Relaxed structures: ZrSi on AlAs(001)

The contact is strained to fit the semiconductor's face, in one or more orientations, and the learned potential PET-MAD chose the terminations. DFT then relaxed each cell, with the semiconductor's middle held.

A periodic cell with two interfaces (Al48As56Si30Zr41), relaxed in r2SCAN:
175
Lattice="4.0138 8.0275 0 -8.0275 8.0275 0 -0.4022 -3.7158 37.7307" pbc="T T T"
As 0 2.007 0
As -4.014 6.021 0
As 0 6.021 0
As -4.014 10.034 0
As 0 10.034 0
As -4.014 14.048 0
Al -2.007 2.007 1.419
Al -6.021 6.021 1.419
Al -2.007 6.021 1.419
Al 2.007 6.021 1.419
Al -6.021 10.034 1.419
Al -2.007 10.034 1.419
As -2.007 4.014 2.838
As 2.007 4.014 2.838
As -6.021 8.027 2.838
As -2.007 8.028 2.838
As 2.007 8.028 2.838
As -2.007 12.041 2.838
Al 0 0 4.257
Al -4.014 4.014 4.257
Al 0 4.014 4.257
Al -4.014 8.027 4.257
Al 0 8.027 4.257
Al -4.014 12.041 4.257
As -0.011 1.997 5.642
As -3.984 6.033 5.702
As 0.031 6.044 5.671
As -4.017 10.015 5.69
As 0.02 10.022 5.66
As -4.028 14.049 5.7
Al -1.989 2.074 7.081
Al -6.018 6.004 7.095
Al -1.943 6.136 7.112
Al -1.97 9.934 7.073
Al -6.066 10.002 7.073
Al 1.995 5.976 7.156
As -1.884 4.135 8.442
As -2.029 11.938 8.402
As 1.862 3.906 8.546
As -5.984 8.018 8.546
As 2.039 8.08 8.488
As -1.933 8.07 8.732
Al -3.999 4.209 9.666
Al -4.054 11.64 9.775
Al 0.002 -0.276 9.891
Al -4.053 8.11 10.087
Al 0.212 8.293 10.093
Al -0.099 3.9 10.236
As -4.163 13.636 10.956
As -3.271 2.525 11.17
As -4.603 5.934 11.332
As -4.254 10.107 11.786
As -1.985 5.517 11.998
As 0.168 0.726 12.094
As 0.913 6.944 12.083
Zr -1.087 3.04 12.872
Zr 2.214 4.7 12.88
Zr -6.641 6.288 13.007
Zr -3.373 7.788 13.033
Zr -0.198 9.224 13.125
Zr -3.831 4.594 13.952
Zr -6.18 9.446 14.006
Zr 2.585 7.822 14.108
Zr -2.984 11.005 14.085
Zr -0.647 6.223 14.198
Si 0.629 3.712 14.873
Si -4.173 13.342 14.919
Si -2.547 2.093 14.963
Si -4.966 6.93 14.991
Si -1.805 8.535 15.072
Si -1.648 4.198 15.593
Si 1.603 5.793 15.606
Si -7.234 7.454 15.594
Si -4.039 9.062 15.605
Si -0.791 10.647 15.58
Zr -0.371 1.751 16.539
Zr -5.998 4.953 16.532
Zr -5.196 11.384 16.51
Zr -2.8 6.534 16.568
Zr 0.428 8.163 16.567
Zr -3.19 3.334 17.645
Zr 0.013 4.936 17.625
Zr 3.244 6.556 17.627
Zr -5.596 8.162 17.629
Zr -2.385 9.778 17.634
Si -2.011 1.018 18.577
Si 1.194 2.622 18.556
Si -4.437 5.83 18.58
Si -1.223 7.439 18.581
Si -3.638 12.258 18.562
Si 0.251 0.508 19.19
Si -5.384 3.718 19.192
Si -2.168 5.311 19.193
Si 1.051 6.911 19.173
Si -4.576 10.136 19.192
Zr -0.987 2.991 20.131
Zr 2.195 4.575 20.135
Zr -6.622 6.199 20.135
Zr -3.414 7.816 20.139
Zr -0.192 9.42 20.126
Zr -1.4 -0.233 21.198
Zr -3.811 4.604 21.215
Zr -0.598 6.197 21.205
Zr -6.212 9.41 21.234
Zr -3.009 11.013 21.227
Si -4.97 6.946 22.148
Si -1.766 8.547 22.144
Si -4.178 13.297 22.147
Si -2.546 2.13 22.165
Si 0.633 3.645 22.248
Si 1.589 5.774 22.733
Si -7.247 7.417 22.73
Si -4.826 2.623 22.776
Si -1.636 4.26 22.777
Si -4.005 9.064 22.807
Zr 0.466 8.112 23.536
Zr -5.974 4.966 23.658
Zr -2.78 6.588 23.691
Zr -0.46 1.664 23.832
Zr -5.198 11.36 23.835
Zr -0.768 -1.533 24.674
Zr -5.593 8.124 24.722
Zr -3.236 3.414 24.76
Zr -0.02 4.995 24.769
Zr -2.296 9.786 24.843
As -1.048 7.332 25.735
As -3.509 12.383 25.783
As -4.351 5.885 25.939
As 0.225 0.385 26.31
As -1.019 3.009 26.3
Zr -2.571 0.321 26.438
As -4.539 9.759 26.507
Al 2.05 4.98 26.755
As -4.47 2.333 26.863
Al -6.456 6.256 27.347
Al -2.529 6.433 27.556
Al 1.482 1.922 27.897
Al -2.594 10.32 28.005
Al -2.516 2.574 28.262
As 1.612 4.118 29.057
As -2.358 0.274 29.177
As -6.477 4.428 29.153
As -2.409 4.668 29.326
As -6.386 8.001 29.293
As -2.467 8.252 29.253
Al -0.386 0.245 30.639
Al -4.489 4.38 30.641
Al -0.342 4.367 30.601
Al -0.375 8.341 30.579
Al -4.449 12.323 30.581
Al -4.43 8.27 30.706
As -4.423 2.323 32.016
As -0.389 2.316 32.012
As -0.371 6.351 32.044
As -4.415 10.333 32.043
As -0.429 -1.75 32.061
As -4.423 6.306 32.126
Al -2.409 2.305 33.473
Al 1.605 2.305 33.473
Al -6.423 6.319 33.473
Al -2.409 6.319 33.473
Al 1.605 6.319 33.473
Al -2.409 10.332 33.473
As -2.409 0.298 34.892
As -6.423 4.312 34.892
As -2.409 4.312 34.892
As 1.605 4.312 34.892
As -6.423 8.326 34.892
As -2.409 8.326 34.892
Al -0.402 0.298 36.312
Al -4.416 4.312 36.312
Al -0.402 4.312 36.312
Al -4.416 8.326 36.312
Al -0.402 8.326 36.312
Al -4.416 12.339 36.312

A periodic cell with two interfaces (Al32As38Si24Zr30), relaxed in r2SCAN:
124
Lattice="4.0138 4.0138 0 -8.0275 8.0275 0 -1.3395 5.3172 40.5527" pbc="T T T"
As 0 2.007 0
As -4.014 6.021 0
As 0 6.021 0
As -4.014 10.034 0
Al -2.007 6.021 1.419
Al 2.007 6.021 1.419
Al -6.021 10.034 1.419
Al -2.007 10.034 1.419
As -2.007 4.014 2.838
As 2.007 4.014 2.838
As -6.021 8.027 2.838
As -2.007 8.028 2.838
Al 0 4.014 4.257
Al -4.014 8.027 4.257
Al 0 8.028 4.257
Al -4.014 12.041 4.257
As 0.005 2.018 5.666
As -4.052 6.017 5.7
As 0.028 6.023 5.697
As -4.024 10.024 5.664
Al -2.012 6.016 7.07
Al 2.054 5.994 7.134
Al -6.022 10.04 7.094
Al -2.067 10.058 7.138
As -1.946 4.035 8.538
As 2.159 3.979 8.547
As -2.088 7.997 8.535
As -6.181 8.072 8.542
Al 0.131 4.118 9.887
Al -4.163 7.888 9.884
Al -0.01 8.014 9.855
Al -4.01 12.073 10.342
As -4.811 5.913 11.192
As 0.74 6.088 11.206
As 0.487 2.884 11.942
As -2.042 5.989 11.939
As -4.505 9.038 11.989
Zr 2.634 5.223 12.892
Zr -2.672 10.774 12.914
Zr 0.004 8.017 12.95
Zr -0.669 4.653 13.88
Zr -3.34 7.353 13.914
Zr -6.028 10.02 14.004
Si 1.436 6.745 14.843
Si -3.964 12.093 14.849
Si -1.321 9.393 14.854
Si 1.65 4.323 15.413
Si -1.002 6.979 15.397
Si -3.685 9.695 15.416
Zr -2.992 5.026 16.304
Zr -5.674 7.704 16.319
Zr -8.348 10.37 16.333
Zr 0.362 5.705 17.41
Zr -2.317 8.371 17.395
Zr -4.994 11.055 17.408
Si -1.683 3.666 18.297
Si -4.36 6.335 18.294
Si -7.033 9.01 18.302
Si -1.962 6.059 18.858
Si -4.635 8.732 18.858
Si -7.311 11.412 18.867
Zr 0.015 8.033 19.753
Zr -2.659 10.706 19.758
Zr -5.334 13.394 19.756
Zr -0.658 4.69 20.838
Zr -3.331 7.364 20.843
Zr -5.998 10.043 20.84
Si 1.381 6.727 21.738
Si -1.292 9.4 21.738
Si -3.967 12.079 21.729
Si -1.016 7.003 22.302
Si -3.685 9.68 22.299
Si -6.368 12.358 22.294
Zr 1.02 9.045 23.198
Zr -1.647 11.723 23.182
Zr -4.324 14.396 23.184
Zr 0.352 5.688 24.274
Zr -2.325 8.369 24.289
Zr -5.01 11.04 24.258
Si 2.342 7.675 25.17
Si -0.373 10.359 25.189
Si -3.03 13.01 25.171
Si -1.972 6.025 25.731
Si -4.623 8.781 25.739
Si -7.301 11.408 25.735
Zr -5.361 13.359 26.578
Zr 0.002 8.021 26.671
Zr -2.703 10.69 26.698
Zr -3.343 7.354 27.627
Zr -0.592 4.672 27.665
Zr -6.145 9.976 27.688
As 1.692 6.853 28.591
As -1.365 9.33 28.641
As -4.469 11.841 28.633
As -1.441 6.54 29.381
As -1.268 12.085 29.366
Al -7.327 11.344 30.224
Al 0.528 7.182 30.687
Al -3.352 7.316 30.713
Al -3.24 11.474 30.683
As 0.638 9.255 32.033
As -3.325 9.396 32.027
As -7.315 13.186 32.019
As -3.381 13.502 32.018
Al -1.313 5.259 33.422
Al -5.379 9.38 33.426
Al -1.343 9.328 33.491
Al -5.348 13.345 33.465
As -1.343 7.288 34.856
As -5.342 11.344 34.89
As -1.337 11.368 34.859
As -5.364 15.342 34.892
Al -3.346 7.324 36.295
Al 0.667 7.324 36.295
Al -7.36 11.338 36.295
Al -3.346 11.338 36.295
As -3.346 9.331 37.714
As 0.667 9.331 37.714
As -7.36 13.345 37.714
As -3.346 13.345 37.714
Al -1.339 5.317 39.134
Al -5.353 9.331 39.134
Al -1.339 9.331 39.134
Al -5.353 13.345 39.134
